Relaxed structures: I4/mcm Nb5Ge3(211) on R-3m Th3N4(0001)

1 cell of Nb5Ge3(211) on 6 of Th3N4(0001), with [1-1-1] along [1-210]; the film is strained by +3.8% and −3.5% in the plane and +0.4% along its normal. The learned potential PET-MAD placed the film on the substrate, for up to three pairs of terminations. DFT then relaxed up to 6 Å on each side of the interface, with the rest of the substrate held and the rest of the film rigid, and the same atoms of each slab alone.

The interface (24 Ge, 48 N, 40 Nb and 36 Th atoms), relaxed in r2SCAN+rVV10:
148
Lattice="-7.744 0 0 1.936 -10.0598 0 0 0 44.8" pbc="T T F"
N -3.889 -8.957 7.077
N -0.017 -8.957 7.077
N -5.825 -5.604 7.077
N -1.953 -5.604 7.077
N -3.889 -2.251 7.077
N -0.017 -2.251 7.077
Th -5.825 -7.841 7.648
Th -1.953 -7.841 7.648
Th -3.889 -4.488 7.648
Th -0.017 -4.488 7.648
Th -5.825 -1.135 7.648
Th -1.953 -1.135 7.648
N -3.867 -6.708 9.471
N 0.005 -6.708 9.471
N -5.803 -3.355 9.471
N -1.931 -3.355 9.471
N -7.739 -0.002 9.471
N -3.867 -0.002 9.471
Th -3.887 -8.954 10.681
Th -0.015 -8.954 10.681
Th -5.822 -5.601 10.681
Th -1.95 -5.601 10.681
Th -3.886 -2.248 10.681
Th -0.015 -2.248 10.681
N -5.808 -7.824 11.864
N -1.936 -7.824 11.864
N -3.872 -4.471 11.864
N 0 -4.471 11.864
N -5.808 -1.118 11.864
N -1.936 -1.118 11.864
Th -3.872 -6.706 13.708
Th 0 -6.706 13.708
Th -5.808 -3.353 13.708
Th -1.936 -3.353 13.708
Th -3.872 0 13.708
Th 0 0 13.708
N -3.872 -8.942 14.284
N 0 -8.942 14.284
N -5.808 -5.589 14.284
N -1.936 -5.589 14.284
N -3.872 -2.235 14.284
N 0 -2.235 14.284
N -3.872 -6.706 16.159
N 0 -6.706 16.159
N -5.808 -3.353 16.159
N -1.936 -3.353 16.159
N -3.872 0 16.159
N 0 0 16.159
Th -3.872 -8.942 16.735
Th 0 -8.942 16.735
Th -5.808 -5.589 16.735
Th -1.936 -5.589 16.735
Th -3.872 -2.235 16.735
Th 0 -2.235 16.735
N -5.808 -7.824 18.579
N -1.936 -7.824 18.579
N -3.872 -4.471 18.579
N 0 -4.471 18.579
N -5.808 -1.118 18.579
N -1.936 -1.118 18.579
Th 0.019 -6.66 19.677
Th -5.76 -3.288 19.73
Th -3.936 -0.061 19.699
Th -3.882 -6.684 19.804
Th -0.023 -0.005 19.782
Th -2.027 -3.238 19.923
N -3.995 -2.107 20.678
N -1.893 -5.943 21.044
N -5.815 -5.778 20.97
N 0.255 -2.041 20.97
N -3.873 -9.057 21.12
N 0.159 -9.069 21.411
N -1.941 -3.268 22.317
Th 0.141 -4.455 22.435
Th -1.778 -7.949 22.596
Th -5.963 -1.109 22.705
Th -5.815 -7.858 22.951
Th -3.583 -4.62 23.118
N -5.56 -3.434 23.102
Th -1.894 -1.135 23.263
N 0.071 -6.508 23.377
N -3.671 -6.982 23.592
N -4.021 -0.374 23.592
N -5.643 -9.966 24.297
Ge -0.747 -3.523 25.108
Nb -5.83 -3.321 25.131
Ge -0.932 -8.489 25.292
Nb 0.084 -6.102 25.415
Nb -3.409 -7.449 25.536
Nb -4.462 -0.666 25.627
Nb -7.297 -1.188 25.997
Nb -6.063 -8.464 26.116
Nb -2.881 -2.902 26.432
Nb -5.005 -5.293 26.654
Ge -2.06 -0.344 26.686
Ge -2.204 -5.659 27.118
Ge -3.913 -9.521 27.622
Nb 0.046 -4.116 27.611
Ge -5.239 -2.816 27.685
Nb -1.414 -8.307 27.839
Ge 0.919 -6.754 28.164
Ge -1.23 -1.972 28.42
Nb -4.163 -6.944 28.48
Nb 1.38 -9.454 28.884
Nb -3.665 -0.917 28.866
Nb -3.031 -4.022 29.098
Nb -6.534 -1.615 29.59
Nb -1.246 -6.256 29.794
Nb -5.843 -4.761 29.838
Nb -3.459 -8.719 30.178
Ge -0.538 -3.66 30.2
Ge -0.754 -8.997 30.498
Nb -6.195 -7.469 30.978
Ge -3.687 -6.199 31.031
Ge -4.358 -2.849 31.074
Nb -1.848 -1.579 31.121
Ge -7.293 -0.049 31.602
Ge 0.234 -5.361 31.907
Nb -4.598 -0.319 31.911
Nb -2.19 -4.291 32.285
Nb -6.788 -2.776 32.32
Nb -1.51 -7.414 32.524
Nb -5.013 -5.003 32.971
Nb 0.232 -9.658 33.188
Nb -4.331 -8.153 33.233
Ge 1.006 -7.063 33.569
Nb -3.878 -2.073 33.623
Ge -1.193 -2.304 33.953
Nb -6.63 -0.818 34.433
Ge -2.203 -9.607 34.454
Ge -2.855 -6.273 34.502
Nb -0.342 -4.922 34.513
Ge -5.802 -3.418 35.008
Ge -6.012 -8.817 35.292
Nb -3.076 -3.8 35.356
Nb -0.654 -7.632 35.591
Nb -5.3 -6.172 35.707
Nb -2.002 -0.718 36.005
Nb -3.613 -8.427 36.372
Nb -0.225 -2.949 36.617
Nb -4.793 -1.439 36.604
Nb -2.419 -5.664 37.111
Ge 0.297 -5.541 37.23
Ge -7.232 -0.394 37.261
Nb -4.969 -4.197 37.519
Nb 0.946 -8.103 37.661
Ge -1.463 -9.101 37.783
Ge -2.677 -2.825 37.795

The strained slab of I4/mcm Nb5Ge3(211) alone (24 Ge and 40 Nb atoms), relaxed in r2SCAN+rVV10:
64
Lattice="-7.744 0 0 1.936 -10.0598 0 0 0 25.92" pbc="T T F"
Ge -0.84 -8.52 6.499
Ge -0.476 -3.487 6.516
Nb -5.622 -3.298 6.719
Nb 0.004 -6.058 7.226
Nb -3.218 -7.693 7.311
Nb -4.476 -0.704 7.455
Nb -6.046 -8.354 7.857
Nb -2.68 -2.967 7.943
Ge -1.938 -0.363 7.982
Nb -7.276 -1.487 8.103
Nb -5.013 -5.364 8.228
Ge -2.187 -5.66 8.709
Nb 0.131 -4.12 9.198
Ge -3.914 -9.529 9.279
Nb -1.36 -8.327 9.289
Ge -5.105 -2.892 9.258
Ge 0.934 -6.758 9.81
Nb -4.125 -6.967 10.052
Ge -1.275 -1.992 10.051
Nb -3.639 -0.901 10.395
Nb 1.384 -9.5 10.474
Nb -2.988 -4.046 10.688
Nb -6.502 -1.654 11.162
Nb -1.229 -6.301 11.382
Nb -5.805 -4.77 11.433
Nb -3.423 -8.746 11.777
Ge -0.508 -3.695 11.786
Ge -0.723 -9.022 12.089
Nb -6.164 -7.494 12.57
Ge -3.656 -6.224 12.623
Ge -4.327 -2.874 12.665
Nb -1.817 -1.604 12.712
Ge -7.262 -0.073 13.194
Ge 0.265 -5.385 13.498
Nb -4.567 -0.344 13.503
Nb -2.159 -4.316 13.877
Nb -6.757 -2.801 13.912
Nb -1.479 -7.439 14.115
Nb -4.982 -5.028 14.563
Nb 0.263 -9.683 14.779
Nb -4.3 -8.178 14.825
Ge 1.037 -7.088 15.16
Nb -3.847 -2.098 15.215
Ge -1.162 -2.329 15.544
Ge -2.171 -9.632 16.046
Nb -6.599 -0.843 16.024
Ge -2.824 -6.298 16.094
Nb -0.311 -4.947 16.105
Ge -5.771 -3.443 16.6
Ge -5.981 -8.842 16.884
Nb -3.045 -3.825 16.948
Nb -0.623 -7.657 17.183
Nb -5.269 -6.197 17.299
Nb -1.971 -0.743 17.597
Nb -3.582 -8.452 17.963
Nb -0.194 -2.974 18.209
Nb -4.763 -1.464 18.196
Nb -2.388 -5.689 18.703
Ge 0.328 -5.566 18.822
Ge -7.201 -0.419 18.853
Nb -4.938 -4.221 19.111
Nb 0.977 -8.128 19.253
Ge -1.432 -9.126 19.375
Ge -2.646 -2.85 19.386

The interface (24 Ge, 48 N, 40 Nb and 36 Th atoms), relaxed in r2SCAN+rVV10:
148
Lattice="-7.744 0 0 1.936 -10.0598 0 0 0 44.8" pbc="T T F"
N -3.889 -8.957 6.968
N -0.017 -8.957 6.968
N -5.825 -5.604 6.968
N -1.953 -5.604 6.968
N -3.889 -2.251 6.968
N -0.017 -2.251 6.968
Th -5.825 -7.841 7.539
Th -1.953 -7.841 7.539
Th -3.889 -4.488 7.539
Th -0.017 -4.488 7.539
Th -5.825 -1.135 7.539
Th -1.953 -1.135 7.539
N -3.867 -6.708 9.362
N 0.005 -6.708 9.362
N -5.803 -3.355 9.362
N -1.931 -3.355 9.362
N -7.739 -0.002 9.362
N -3.867 -0.002 9.362
Th -3.887 -8.954 10.572
Th -0.015 -8.954 10.572
Th -5.822 -5.601 10.572
Th -1.95 -5.601 10.572
Th -3.886 -2.248 10.572
Th -0.015 -2.248 10.572
N -5.808 -7.824 11.755
N -1.936 -7.824 11.755
N -3.872 -4.471 11.755
N 0 -4.471 11.755
N -5.808 -1.118 11.755
N -1.936 -1.118 11.755
Th -3.872 -6.706 13.599
Th 0 -6.706 13.599
Th -5.808 -3.353 13.599
Th -1.936 -3.353 13.599
Th -3.872 0 13.599
Th 0 0 13.599
N -3.872 -8.942 14.175
N 0 -8.942 14.175
N -5.808 -5.589 14.175
N -1.936 -5.589 14.175
N -3.872 -2.235 14.175
N 0 -2.235 14.175
N -3.872 -6.706 16.05
N 0 -6.706 16.05
N -5.808 -3.353 16.05
N -1.936 -3.353 16.05
N -3.872 0 16.05
N 0 0 16.05
Th -3.872 -8.942 16.626
Th 0 -8.942 16.626
Th -5.808 -5.589 16.626
Th -1.936 -5.589 16.626
Th -3.872 -2.235 16.626
Th 0 -2.235 16.626
N -5.808 -7.824 18.47
N -1.936 -7.824 18.47
N -3.872 -4.471 18.47
N 0 -4.471 18.47
N -5.808 -1.118 18.47
N -1.936 -1.118 18.47
Th -3.843 -6.742 19.557
Th -0.032 -6.691 19.566
Th -5.808 -3.379 19.643
Th -5.735 -10.042 19.68
Th -1.98 -3.334 19.694
Th -1.991 -10.016 19.831
N -3.865 -8.814 20.544
N -0.046 -8.585 20.937
N -5.655 -5.568 20.947
N -3.979 -2.405 20.857
N -0.023 -2.684 20.99
N -1.89 -5.691 21.091
N -7.634 -0.145 22.151
Th -5.827 -7.903 22.398
N -1.981 -9.988 22.503
Th -4.077 -4.742 22.646
Th -0.148 -4.293 22.745
Th -1.926 -1.04 22.736
Th -1.693 -7.724 22.754
Th -5.765 -1.188 22.876
N -2.294 -3.369 23.165
N -3.857 -7.02 23.308
N 0.373 -6.434 23.444
N -5.754 -3.562 23.815
Ge 1.072 -8.969 25.129
Ge -0.151 -2.037 25.137
Nb -2.503 -3.314 25.171
Nb -4.229 -7.509 25.251
Nb 0.79 -6.205 25.426
Ge -4.016 -1.081 25.617
Ge -1.832 -5.992 25.662
Nb -5.664 -3.415 25.823
Nb -1.392 -8.599 26.34
Nb -6.415 -0.104 26.304
Nb -1.595 -0.841 26.976
Nb -3.979 -5.429 27.097
Nb -0.77 -3.902 27.148
Nb 1.503 -7.868 27.49
Ge -3.358 -2.837 27.563
Ge -3.533 -8.187 27.892
Nb -1.165 -6.66 28.28
Ge -6.422 -5.366 28.257
Ge -7.017 -2.046 28.343
Nb -4.589 -0.755 28.446
Ge -0.354 -9.296 28.949
Nb -5.417 -9.567 29.234
Ge -2.494 -4.543 29.22
Nb -4.936 -3.494 29.634
Nb -1.738 -1.971 29.667
Nb -4.263 -6.587 29.866
Nb -0.008 -4.207 30.317
Nb -2.471 -8.848 30.522
Nb 0.678 -7.335 30.551
Ge -1.744 -6.265 30.93
Nb -6.597 -1.248 30.93
Ge -3.905 -1.515 31.237
Nb 0.334 -10.048 31.718
Ge -4.902 -8.778 31.77
Ge -5.572 -5.427 31.813
Nb -3.063 -4.158 31.86
Ge -0.763 -2.627 32.342
Ge -0.98 -7.939 32.646
Nb -5.813 -2.897 32.65
Nb -3.423 -6.873 33.001
Nb -0.257 -5.352 33.046
Nb -2.713 -9.998 33.257
Nb -6.252 -7.588 33.735
Nb -2.862 -2.162 33.965
Nb -7.532 -0.677 34.025
Ge -0.212 -9.653 34.355
Nb -5.082 -4.66 34.372
Ge -2.409 -4.896 34.624
Ge -4.113 -8.784 35.139
Ge -5.323 -2.084 35.125
Nb -1.607 -7.502 35.221
Nb -0.13 -3.32 35.163
Ge 0.69 -5.976 35.719
Nb -4.261 -6.321 36.172
Nb -3.9 -0.091 36.312
Ge -1.508 -1.219 36.376
Nb 1.224 -8.691 36.467
Nb -3.229 -3.264 36.559
Nb -6.728 -0.914 36.984
Nb -6.045 -3.889 37.08
Nb -1.568 -5.575 37.221
Nb -3.615 -8.293 37.669
Ge -1.006 -8.129 37.868
Ge -0.716 -3.091 37.905

The strained slab of I4/mcm Nb5Ge3(211) alone (24 Ge and 40 Nb atoms), relaxed in r2SCAN+rVV10:
64
Lattice="-7.744 0 0 1.936 -10.0598 0 0 0 25.92" pbc="T T F"
Ge -0.037 -2.755 6.45
Ge 1.088 -8.845 6.552
Nb -2.49 -3.55 6.666
Nb -4.36 -7.493 6.812
Ge -1.855 -6.133 6.997
Ge -3.974 -1.171 7.013
Nb 0.818 -5.846 7.22
Nb -1.335 -8.707 7.742
Nb -6.398 -0.107 7.698
Nb -5.677 -3.166 7.97
Nb -1.44 -0.932 8.286
Nb -3.994 -5.477 8.585
Nb -0.883 -4.038 8.764
Nb -6.194 -7.811 8.956
Ge -3.272 -2.822 9.014
Ge -3.488 -8.227 9.322
Nb -1.178 -6.712 9.791
Ge -6.411 -5.377 9.843
Ge -7.087 -2.047 9.883
Nb -4.593 -0.79 9.916
Ge -0.324 -9.355 10.346
Nb -5.391 -9.567 10.693
Ge -2.557 -4.591 10.745
Nb -4.953 -3.494 11.097
Nb -1.766 -1.995 11.133
Nb -4.275 -6.637 11.341
Nb -0.027 -4.235 11.802
Nb -2.49 -8.877 12.007
Nb 0.659 -7.364 12.036
Ge -1.764 -6.293 12.415
Nb -6.617 -1.276 12.415
Ge -3.924 -1.544 12.722
Nb -1.621 -0.016 13.203
Ge -4.921 -8.806 13.255
Ge -5.592 -5.456 13.298
Nb -3.082 -4.186 13.345
Ge -0.783 -2.655 13.827
Ge -1 -7.967 14.131
Nb -5.832 -2.925 14.135
Nb -3.442 -6.901 14.486
Nb -0.276 -5.38 14.531
Nb -2.733 -10.026 14.742
Nb -6.271 -7.617 15.22
Nb -2.882 -2.191 15.45
Nb -7.551 -0.705 15.51
Ge -0.231 -9.681 15.84
Nb -5.102 -4.688 15.857
Ge -2.429 -4.924 16.109
Ge -4.133 -8.812 16.624
Nb -0.15 -3.348 16.648
Ge -5.343 -2.112 16.61
Nb -1.626 -7.531 16.705
Ge 0.67 -6.004 17.203
Nb -4.28 -6.349 17.657
Nb -3.92 -0.119 17.797
Ge -1.527 -1.247 17.861
Nb 1.204 -8.719 17.951
Nb -3.248 -3.293 18.044
Nb -6.747 -0.943 18.469
Nb -6.065 -3.917 18.565
Nb -1.587 -5.604 18.706
Nb -3.635 -8.321 19.154
Ge -1.025 -8.157 19.352
Ge -0.736 -3.119 19.39

The interface (24 Ge, 48 N, 40 Nb and 36 Th atoms), relaxed in r2SCAN+rVV10:
148
Lattice="-7.744 0 0 1.936 -10.0598 0 0 0 44.8" pbc="T T F"
N -3.889 -8.957 6.832
N -0.017 -8.957 6.832
N -5.825 -5.604 6.832
N -1.953 -5.604 6.832
N -3.889 -2.251 6.832
N -0.017 -2.251 6.832
Th -5.825 -7.841 7.403
Th -1.953 -7.841 7.403
Th -3.889 -4.488 7.403
Th -0.017 -4.488 7.403
Th -5.825 -1.135 7.403
Th -1.953 -1.135 7.403
N -3.867 -6.708 9.226
N 0.005 -6.708 9.226
N -5.803 -3.355 9.226
N -1.931 -3.355 9.226
N -7.739 -0.002 9.226
N -3.867 -0.002 9.226
Th -3.887 -8.954 10.435
Th -0.015 -8.954 10.435
Th -5.822 -5.601 10.435
Th -1.95 -5.601 10.435
Th -3.886 -2.248 10.435
Th -0.015 -2.248 10.435
N -5.808 -7.824 11.619
N -1.936 -7.824 11.619
N -3.872 -4.471 11.619
N 0 -4.471 11.619
N -5.808 -1.118 11.619
N -1.936 -1.118 11.619
Th -3.872 -6.706 13.463
Th 0 -6.706 13.463
Th -5.808 -3.353 13.463
Th -1.936 -3.353 13.463
Th -3.872 0 13.463
Th 0 0 13.463
N -3.872 -8.942 14.039
N 0 -8.942 14.039
N -5.808 -5.589 14.039
N -1.936 -5.589 14.039
N -3.872 -2.235 14.039
N 0 -2.235 14.039
N -3.872 -6.706 15.914
N 0 -6.706 15.914
N -5.808 -3.353 15.914
N -1.936 -3.353 15.914
N -3.872 0 15.914
N 0 0 15.914
Th -3.872 -8.942 16.49
Th 0 -8.942 16.49
Th -5.808 -5.589 16.49
Th -1.936 -5.589 16.49
Th -3.872 -2.235 16.49
Th 0 -2.235 16.49
N -5.808 -7.824 18.334
N -1.936 -7.824 18.334
N -3.872 -4.471 18.334
N 0 -4.471 18.334
N -5.808 -1.118 18.334
N -1.936 -1.118 18.334
Th -1.966 -10.029 19.406
Th -5.768 -10.038 19.545
Th 0.001 -6.749 19.522
Th -1.883 -3.483 19.528
Th -5.851 -3.276 19.526
Th -3.807 -6.771 19.646
N -1.836 -5.857 20.568
N -3.765 -9.053 20.659
N -0.151 -8.85 20.675
N 0.192 -2.084 20.717
N -4.267 -2.051 20.952
N -6.041 -5.067 21.146
N -2.008 -3.491 21.925
Th -2.049 -1.111 22.108
Th -1.946 -7.704 22.467
N -3.943 -6.625 22.513
Th -4.009 -4.392 22.546
Th -5.778 -0.948 22.475
Th -0.041 -4.357 22.642
N 1.769 -10.024 22.917
N -1.714 -9.876 23.112
Th -5.789 -7.751 23.234
N -0.168 -6.681 23.582
N -6.852 -2.517 24.116
Ge -2.754 -2.463 24.75
Nb -0.396 -0.916 24.771
Nb -1.31 -9.662 25.105
Ge -5.859 -4.773 25.102
Ge -3.911 -9.486 25.258
Nb -0.236 -6.659 25.605
Nb -5.37 -2.18 25.705
Nb -0.499 -3.572 25.813
Nb -3.431 -4.426 26.472
Nb 1.654 -8.986 26.7
Nb -2.905 -7.47 26.685
Ge -5.345 -6.455 26.774
Nb -2.408 -1.273 27.039
Ge -7.403 -1.624 27.416
Ge -0.74 -8.814 27.764
Ge -1.309 -5.567 27.843
Nb -5.096 -0.105 27.802
Nb -6.512 -4.327 27.863
Ge -4.271 -2.767 28.395
Ge -4.52 -8.055 28.726
Nb -1.584 -3.026 28.713
Nb 0.821 -6.989 29.061
Nb -3.772 -5.496 29.111
Nb -0.457 -0.046 29.365
Nb -2.009 -7.733 29.807
Nb -6.41 -2.316 30.014
Nb -3.278 -0.797 30.069
Ge -3.761 -9.78 30.414
Nb -0.87 -4.763 30.414
Ge -5.922 -5.03 30.721
Nb -3.619 -3.503 31.202
Ge 0.155 -8.942 31.297
Nb -5.08 -7.673 31.344
Ge -1.111 -2.233 31.254
Ge -2.781 -6.142 31.826
Nb -0.086 -6.412 32.134
Ge -4.934 -1.394 32.13
Nb -2.276 -8.869 32.543
Nb -7.357 -0.324 32.509
Nb -6.672 -3.46 32.751
Nb -2.447 -1.052 33.185
Nb -4.888 -5.678 33.455
Nb -1.792 -4.209 33.525
Nb 0.648 -8.151 33.822
Ge -4.173 -3.124 33.822
Ge -4.412 -8.403 34.141
Nb -2.168 -6.844 34.634
Ge 0.411 -5.649 34.723
Ge -0.287 -2.283 34.684
Nb -5.534 -0.982 34.726
Ge -1.327 -9.496 35.152
Nb 1.419 -9.87 35.53
Nb -5.871 -3.591 35.846
Ge -3.5 -4.767 35.851
Nb -2.726 -2.144 35.903
Nb -5.203 -6.846 36.153
Nb -0.977 -4.339 36.527
Nb -0.288 -7.596 36.721
Nb -3.458 -9.03 36.801
Nb 0.156 -1.614 37.262
Ge -2.605 -6.548 37.42
Ge -4.92 -1.573 37.422
Nb -2.436 -0.137 37.694
Ge -5.929 -8.8 37.947

The strained slab of I4/mcm Nb5Ge3(211) alone (24 Ge and 40 Nb atoms), relaxed in r2SCAN+rVV10:
64
Lattice="-7.744 0 0 1.936 -10.0598 0 0 0 26.88" pbc="T T F"
Ge -2.797 -2.675 6.766
Nb -0.467 -1.28 6.996
Ge -3.848 -9.917 7.258
Ge -6.145 -4.906 7.273
Nb -1.203 -9.878 7.47
Nb -5.236 -2.444 7.905
Nb -0.7 -3.876 7.989
Nb -0.01 -7.103 8.189
Nb -3.542 -4.639 8.582
Nb 1.722 -9.341 8.778
Nb -2.857 -7.911 8.846
Ge -5.229 -6.715 8.817
Nb -2.386 -1.591 9.189
Ge 0.336 -1.992 9.539
Ge -0.683 -9.194 10.031
Ge -1.406 -5.841 9.991
Nb -5.102 -0.438 9.968
Nb -6.557 -4.662 10.085
Ge -4.299 -3.063 10.561
Ge -4.559 -8.369 10.857
Nb -1.62 -3.327 10.88
Nb 0.806 -7.264 11.176
Nb -3.839 -5.802 11.266
Nb -0.471 -0.378 11.508
Nb -2.07 -8.049 11.954
Nb -6.44 -2.633 12.181
Nb -3.295 -1.102 12.228
Nb -0.898 -5.083 12.576
Ge -5.725 -0.04 12.576
Ge -5.949 -5.35 12.883
Nb -3.646 -3.822 13.364
Ge -1.138 -2.552 13.416
Ge 0.127 -9.262 13.459
Nb -5.107 -7.992 13.506
Ge -2.808 -6.461 13.988
Nb -0.113 -6.731 14.296
Ge -4.961 -1.714 14.292
Nb -2.303 -9.189 14.705
Nb -7.385 -0.644 14.671
Nb -6.699 -3.779 14.912
Nb -2.474 -1.371 15.347
Nb -4.916 -5.997 15.616
Nb -1.82 -4.528 15.687
Nb 0.621 -8.47 15.984
Ge -4.2 -3.443 15.984
Ge -4.44 -8.722 16.302
Nb -2.195 -7.163 16.796
Ge -0.315 -2.603 16.846
Ge 0.384 -5.969 16.885
Nb -5.561 -1.301 16.888
Ge -1.354 -9.816 17.314
Nb -0.544 -0.13 17.691
Ge -3.528 -5.087 18.013
Nb -5.898 -3.911 18.008
Nb -2.754 -2.464 18.064
Nb -5.231 -7.165 18.314
Nb -1.004 -4.659 18.689
Nb -0.316 -7.915 18.883
Nb -3.485 -9.35 18.963
Nb 0.128 -1.933 19.424
Ge -2.632 -6.867 19.582
Ge -4.948 -1.893 19.583
Nb -2.464 -0.457 19.856
Ge -5.957 -9.119 20.109
